Relaxed crystal structures

Fe2Co (P4/mmm), relaxed in r2SCAN:
{"group": "P4/mmm", "cell": {"a": 2.834, "c": 8.577}, "sites": [["Fe", "1a", 0, 0, 0], ["Co", "2h", 0.5, 0.5, 0.1645], ["Fe", "2g", 0, 0, 0.3297], ["Fe", "1d", 0.5, 0.5, 0.5]]}
